Relaxed structures from a DFT study of an N vacancy near the interface of Si3N4 on Si(001)

They can include metastable forms and reference structures, such as a clean host or a free molecule. Learned potentials proposed many of the starting structures, and made any amorphous part.

A periodic cell (H36N143Si326, net moment 1 μB), relaxed in HSE06:
505
Lattice="11.5491 11.5491 0 -11.5491 11.5491 0 0.5542 0.4135 28.1478" pbc="T T T"
Si -4.985 8.936 0.035
Si 6.502 8.868 0.018
N 6.905 15.077 0.039
N -0.072 5.057 0.08
N -4.992 10.623 0.13
N 6.543 10.561 0.127
H -4.242 14.047 0.057
N -4.616 15.003 0.061
N -0.134 16.561 0.118
H 0.144 6.026 0.274
H 0.088 17.539 0.254
N -7.417 15.587 0.393
N 4.064 15.483 0.473
N 4.158 11.743 0.579
N -7.389 11.76 0.58
Si -1.828 11.995 0.813
Si 9.693 11.993 0.799
Si -1.879 19.991 0.947
Si -1.563 4.561 0.952
Si -1.824 8.467 0.966
Si -1.625 16.111 0.99
Si 2.591 3.515 1.078
Si -9.003 11.536 1.24
Si 2.551 11.513 1.246
Si 2.507 15.01 1.154
Si -5.861 15.343 1.197
Si 5.67 15.337 1.212
Si 2.826 19.275 1.349
Si 2.824 7.72 1.372
Si -5.903 11.399 1.419
Si 5.646 11.371 1.408
Si -6.328 7.823 1.557
Si 5.206 7.799 1.595
Si -1.568 2.369 2.201
Si -1.579 13.916 2.223
Si 2.154 5.652 2.346
Si -1.753 6.382 2.364
Si 2.138 17.208 2.351
Si -1.77 17.939 2.387
Si -5.647 5.796 2.51
Si -1.912 10.198 2.49
Si 9.607 10.188 2.466
Si -5.639 17.326 2.533
Si -9.386 9.647 2.579
Si 2.166 9.64 2.596
Si 6.006 13.44 2.563
Si -5.559 13.458 2.575
Si -9.242 13.406 2.661
Si 2.281 13.352 2.711
Si -5.829 9.667 2.938
Si 5.716 9.661 2.948
Si 0.204 6.046 3.698
Si -3.513 13.707 3.725
Si 8.047 13.707 3.715
Si 0.195 17.601 3.705
Si 0.23 2.159 3.757
Si -3.655 6.044 3.764
Si 0.101 9.879 3.777
Si 0.21 13.697 3.79
Si -3.659 17.598 3.791
Si 0.088 21.424 3.752
Si 3.983 5.758 3.898
Si 3.981 17.314 3.887
Si -3.72 9.845 3.959
Si 7.823 9.845 3.963
Si -7.397 13.478 4.057
Si 4.164 13.47 4.054
Si -7.709 9.732 4.222
Si 3.841 9.73 4.236
Si -3.615 4.073 5.112
Si 0.187 4.103 5.106
Si 0.177 7.918 5.143
Si -3.615 15.621 5.124
Si 0.188 15.656 5.114
Si 0.172 19.475 5.141
Si 0.174 0.228 5.168
Si -3.686 7.879 5.239
Si -3.653 11.818 5.228
Si 0.168 11.773 5.197
Si 7.901 11.821 5.225
Si 3.957 7.691 5.323
Si 7.86 7.886 5.254
Si -7.498 15.468 5.312
Si 4.055 15.469 5.3
Si 3.955 19.244 5.315
Si -7.543 11.669 5.492
Si 4.013 11.67 5.501
Si -1.717 4.054 6.513
Si -1.716 15.603 6.521
Si 2.063 4.027 6.565
Si -5.613 7.835 6.595
Si 2.028 7.842 6.617
Si 5.934 7.837 6.606
Si -1.732 7.853 6.553
Si -1.738 11.727 6.603
Si 9.822 11.732 6.589
Si -5.525 15.578 6.567
Si 2.07 15.578 6.563
Si 6.026 15.578 6.559
Si -1.731 19.407 6.558
Si 2.027 19.395 6.611
Si -9.538 11.748 6.68
Si -5.536 11.734 6.684
Si 6.021 11.735 6.688
Si 2.017 11.752 6.691
Si -1.735 2.148 7.914
Si -1.735 5.944 7.936
Si -1.736 13.697 7.921
Si -1.734 17.496 7.939
Si -1.734 21.322 7.948
Si 2.037 2.148 7.984
Si -5.579 5.93 7.957
Si 2.054 5.928 7.963
Si 5.97 5.93 7.964
Si -9.479 9.767 7.972
Si -5.575 9.753 7.971
Si -1.74 9.765 7.95
Si 2.071 9.766 7.975
Si 5.976 9.756 7.977
Si -5.572 13.694 7.983
Si 2.041 13.703 7.988
Si 5.98 13.697 7.981
Si 2.057 17.48 7.959
Si 0.137 2.148 9.349
Si -3.661 5.947 9.311
Si 0.162 5.93 9.339
Si 4.009 5.956 9.287
Si -3.663 9.738 9.338
Si 7.891 9.741 9.337
Si -7.528 9.774 9.303
Si 4.021 9.775 9.307
Si -7.543 13.702 9.294
Si -3.641 13.699 9.318
Si 0.138 13.699 9.35
Si 4.01 13.705 9.295
Si 7.912 13.699 9.315
Si -3.66 17.497 9.314
Si 0.165 17.48 9.338
Si 4.011 17.506 9.284
Si 0.169 9.744 9.351
Si 0.171 21.294 9.352
Si -7.533 11.733 10.594
Si -3.66 11.732 10.602
Si 0.166 11.724 10.625
Si 4.017 11.736 10.595
Si 7.892 11.734 10.602
Si 11.716 11.724 10.627
Si -3.67 4.066 10.714
Si 0.164 4.058 10.742
Si 3.996 4.069 10.681
Si -3.679 7.818 10.739
Si 0.176 7.817 10.747
Si 4.014 7.847 10.699
Si 7.874 7.821 10.739
Si -3.671 15.615 10.716
Si 0.166 15.609 10.743
Si 3.998 15.621 10.681
Si 0.178 19.366 10.747
Si 4.015 19.396 10.698
Si -5.601 11.771 11.921
Si 5.95 11.774 11.92
Si -1.753 11.673 11.963
Si 9.797 11.672 11.966
Si -9.446 11.753 11.956
Si 2.102 11.757 11.954
Si -5.637 15.634 12.043
Si 5.914 15.635 12.043
Si -1.755 4.071 12.091
Si 2.108 4.079 12.096
Si -5.632 7.829 12.1
Si -1.756 7.785 12.108
Si 2.117 7.832 12.121
Si 5.918 7.831 12.098
Si -1.753 15.622 12.09
Si 2.11 15.629 12.096
Si -1.753 19.334 12.108
Si 2.12 19.38 12.121
Si -5.574 9.87 13.277
Si 2.07 9.86 13.326
Si 5.977 9.873 13.275
Si -1.743 13.609 13.264
Si 9.803 13.608 13.267
Si -5.668 13.675 13.312
Si 5.882 13.676 13.314
Si 2.074 21.405 13.331
Si 2.144 2.102 13.352
Si -1.76 9.762 13.353
Si 9.795 9.76 13.354
Si 2.145 13.654 13.354
Si -1.753 5.918 13.592
Si 2.135 5.931 13.6
Si 5.879 5.914 13.559
Si -1.749 17.467 13.592
Si 2.138 17.48 13.601
Si 5.88 17.462 13.561
Si -3.695 13.571 14.525
Si 7.852 13.572 14.53
Si 0.176 2.024 14.59
Si -7.504 10.02 14.573
Si 4.043 10.028 14.563
Si 0.176 13.578 14.592
Si -3.691 9.743 14.68
Si 7.862 9.743 14.677
Si 0.152 9.787 14.707
Si 0.157 21.328 14.713
Si -7.525 13.741 14.789
Si 4.025 13.744 14.791
Si -3.741 5.844 14.924
Si -3.739 17.395 14.919
Si 0.206 5.926 14.984
Si 0.21 17.475 14.986
Si 4.021 5.926 15.11
Si 4.023 17.472 15.114
Si -3.706 11.728 15.925
Si 7.846 11.724 15.926
Si -7.438 8.219 15.975
Si 4.105 8.227 15.961
Si 0.089 11.733 16.017
Si 11.642 11.726 16.017
Si 0.163 3.789 16.094
Si -3.784 7.869 16.147
Si 7.772 7.871 16.142
Si -7.537 11.829 16.127
Si 4.011 11.831 16.125
Si -3.683 15.288 16.076
Si 0.17 15.343 16.1
Si 7.859 15.287 16.085
Si 0.273 7.987 16.235
Si 0.286 19.529 16.246
Si -7.556 15.354 16.57
Si 3.995 15.354 16.576
H -1.946 9.816 17.118
H 9.618 9.808 17.125
Si -1.757 3.15 17.284
Si -1.817 8.327 17.303
Si -1.868 12.238 17.279
Si 9.686 12.228 17.279
Si -1.752 14.706 17.285
Si -1.808 19.866 17.305
Si 5.897 8.532 17.444
Si 2.335 8.691 17.377
Si -5.524 11.704 17.393
Si 6.026 11.702 17.391
Si -9.559 11.786 17.396
Si 1.987 11.796 17.394
Si 2.351 20.229 17.399
Si -5.651 8.529 17.464
Si -5.377 14.756 17.641
Si 1.804 3.306 17.724
Si 6.167 14.758 17.658
Si 1.809 14.863 17.737
N -5.468 10.131 18.171
N 6.079 10.128 18.166
N 2.103 10.254 18.246
N -9.439 10.247 18.257
N 1.628 1.64 18.472
N 2.743 7.436 18.518
N -5.274 13.101 18.467
N 6.277 13.095 18.468
N 1.627 13.195 18.478
N 2.77 18.982 18.551
N -5.904 7.378 18.741
N 5.632 7.366 18.702
H 6.346 6.646 18.754
H -5.17 6.682 18.822
N -1.747 3.985 18.875
N 1.325 4.519 18.93
H 0.016 7.185 18.866
H -4.732 10.093 18.883
H 6.82 10.086 18.873
N -1.739 15.545 18.877
N -4.891 15.876 18.933
H 0.039 18.745 18.891
N 6.651 15.872 18.957
N 1.338 16.073 18.95
N 4.002 5.1 19.4
Si 4.153 6.838 19.37
N -0.419 9.895 19.418
Si 9.942 11.149 19.392
Si -1.617 11.159 19.392
N 4.021 16.644 19.443
Si 4.175 18.379 19.415
N -0.405 21.433 19.438
Si 1.335 7.332 19.513
Si 1.358 18.885 19.542
Si -1.725 8.719 19.613
Si -1.715 20.261 19.615
Si -3.321 4.055 19.683
Si -3.318 15.613 19.676
Si -0.222 4.237 19.758
Si 1.24 10.157 19.776
Si -0.216 15.794 19.768
Si 1.256 21.701 19.793
Si 0.794 1.366 20.042
Si 0.792 12.917 20.047
N -2.787 10.079 20.126
N 8.766 10.072 20.117
Si 2.462 4.897 20.243
N -0.867 12.419 20.214
N 10.686 12.412 20.213
Si 6.423 13.237 20.23
Si -5.124 13.254 20.227
Si 5.373 15.845 20.202
Si -6.183 15.867 20.158
Si 2.474 16.445 20.271
H -1.485 13.198 20.411
H 10.067 13.188 20.415
N 1.603 8.73 20.526
N -3.707 14.173 20.622
N 7.835 14.162 20.627
N 1.64 20.282 20.552
N 0.512 2.921 20.654
N 5.115 14.25 20.721
N -6.416 14.283 20.728
N 0.512 14.472 20.665
N 1.728 6.334 20.795
N -9.937 11.542 20.804
N 1.604 11.534 20.802
N 1.743 17.883 20.822
H 4.01 10.225 20.897
H -7.543 10.257 20.897
N -2.245 7.762 20.986
H -5.406 8.686 21.043
H 6.142 8.689 21.021
N -2.243 19.31 20.988
N -3.148 5.036 21.097
N 4.124 7.214 21.127
N -3.149 16.594 21.091
N 4.154 18.719 21.19
N -0.598 5.054 21.269
N -0.599 16.609 21.283
Si 2.549 7.735 21.505
N -5.545 12.131 21.518
N 6.008 12.113 21.526
H -5.038 17.438 21.487
Si 2.578 19.271 21.536
H -5.014 5.776 21.615
Si -3.184 9.223 21.603
Si 8.362 9.219 21.594
N -5.774 16.753 21.568
Si -1.948 6.147 21.686
N -4.911 9.242 21.737
N 6.637 9.229 21.727
N 5.784 16.652 21.671
Si -1.955 17.701 21.693
N 3.107 4.393 21.784
N 3.097 15.927 21.819
N -7.547 10.418 21.903
N 4.003 10.402 21.9
Si -0.286 3.479 22.045
Si -3.222 15.139 22.001
Si 8.329 15.122 22.006
Si 4.268 5.761 22.146
Si -0.289 15.032 22.054
Si -8.885 11.496 22.237
Si 2.663 11.475 22.231
Si 4.898 13.337 22.175
Si -6.645 13.359 22.175
Si 4.289 17.252 22.217
Si -5.834 10.589 22.301
Si 5.714 10.571 22.306
N -1.743 2.747 22.387
N -8.36 13.147 22.371
N 3.181 13.125 22.369
N -1.751 14.312 22.391
H 0.045 20.243 22.445
H 0.051 8.728 22.469
Si 2.536 3.142 22.835
H -0.518 11.583 22.818
H 10.993 11.577 22.836
Si 2.517 14.657 22.842
N -0.235 7.947 23.044
N -0.245 19.481 23.045
N 2.414 8.092 23.094
N 2.406 19.634 23.121
N 0.856 3.07 23.21
N -2.563 9.542 23.231
N 8.976 9.538 23.222
N 0.834 14.597 23.227
N -2.261 6.419 23.417
N -2.306 17.987 23.423
N 8.03 15.347 23.716
N -3.509 15.371 23.725
Si -1.722 8.081 23.826
N 2.107 10.84 23.808
N -9.458 10.859 23.805
N -0.648 11.536 23.826
N 10.876 11.523 23.846
N -6.099 13.568 23.843
N 5.449 13.558 23.837
Si -1.734 19.633 23.819
N 4.281 5.967 23.858
Si 1.12 7.426 23.926
N -3.312 12.494 23.881
N 8.241 12.487 23.922
Si -2.419 13.958 23.919
Si 9.143 13.954 23.927
N 4.232 17.494 23.924
Si 1.106 18.978 23.946
N -5.479 10.814 24.013
N 6.058 10.788 24.022
N 1.434 5.799 24.087
N 1.378 17.34 24.122
Si -2.307 11.077 24.191
Si 9.218 11.05 24.211
H 4.433 7.861 24.283
Si 2.674 9.244 24.312
H 4.409 19.477 24.262
Si 2.654 20.816 24.313
N 3.114 3.557 24.387
N 3.095 15.071 24.382
Si -5.81 16.626 24.363
Si -3.133 5.318 24.485
H 0.696 5.259 24.525
Si -4.947 12.419 24.464
Si 6.591 12.402 24.472
Si -3.141 16.902 24.524
H 0.624 16.824 24.562
Si 2.934 5.264 24.721
N -7.263 8.836 24.699
N 4.287 8.763 24.739
Si 0.497 2.784 24.838
Si 0.814 11.543 24.78
Si 2.846 16.745 24.761
Si 0.797 23.108 24.783
N -4.489 6.274 24.904
Si 0.457 14.297 24.852
N -4.602 17.724 24.938
Si 5.506 17.179 25.025
N -1.208 2.567 25.064
N -1.251 14.081 25.086
Si -7.079 14.33 25.102
Si 4.474 14.33 25.082
N 1.403 8.44 25.312
Si 5.55 9.719 25.306
Si -5.987 9.761 25.291
N 1.379 20.01 25.318
N 1.318 1.502 25.533
N -1.443 8.399 25.549
N 1.307 13.034 25.544
N -1.469 19.922 25.541
N -6.261 15.702 25.76
N 5.242 15.679 25.796
N 0.477 4.129 25.903
N 8.736 10.733 25.864
N -2.734 10.827 25.863
N 0.424 15.632 25.92
N -2.388 4.902 26.015
N -2.392 16.475 26.033
N 0.352 10.716 26.151
N -4.96 12.542 26.203
N 6.567 12.521 26.211
N 0.33 22.283 26.154
Si -1.17 3.766 26.252
N 6.868 8.702 26.3
N -4.556 8.824 26.286
Si 0.118 9.041 26.254
Si 8.741 9.107 26.341
N -7.606 13.253 26.323
N 3.932 13.27 26.328
Si -1.218 15.292 26.264
Si 0.078 20.607 26.25
Si -2.723 9.215 26.356
N 2.955 5.471 26.46
Si 6.494 6.85 26.466
Si -4.763 7.057 26.453
N -6.778 10.558 26.541
N 4.728 10.557 26.518
N 2.831 16.88 26.503
N 5.208 18.057 26.572
Si -9.223 13.282 26.943
Si 4.627 5.204 26.972
H -7.503 10.022 26.995
H 4.011 10.027 26.99
Si -3.537 11.922 27.045
Si 7.982 11.868 27.044
Si -6.494 12.161 27.014
Si 5.029 12.154 27.006
Si 2.316 13.262 26.954
Si 1.533 4.654 27.13
Si 4.458 16.602 27.079
Si 1.437 16.118 27.181
H -1.222 3.241 27.621
H -1.3 14.813 27.646
Si -2.93 5.084 27.68
N -3.742 6.574 27.704
Si -2.974 16.619 27.692
N -3.932 18.019 27.699
Si 0.454 11.071 27.829
Si 0.432 22.636 27.832
N 2.161 3.245 27.885
N 9.022 12.825 27.883
N -2.503 12.855 27.915
N 8.779 8.872 28.046
N 0.057 9.249 28.022
N -9.53 11.916 28.009
N 2.038 11.881 28.008
N 2.08 14.727 27.954
H -3.365 18.804 28.022
N 0.002 20.807 28.013
H -3.153 7.311 28.077
H 3.018 8.31 28.081
N -2.701 8.991 28.064
H 7.782 14.52 28.108
H 3 19.865 28.066
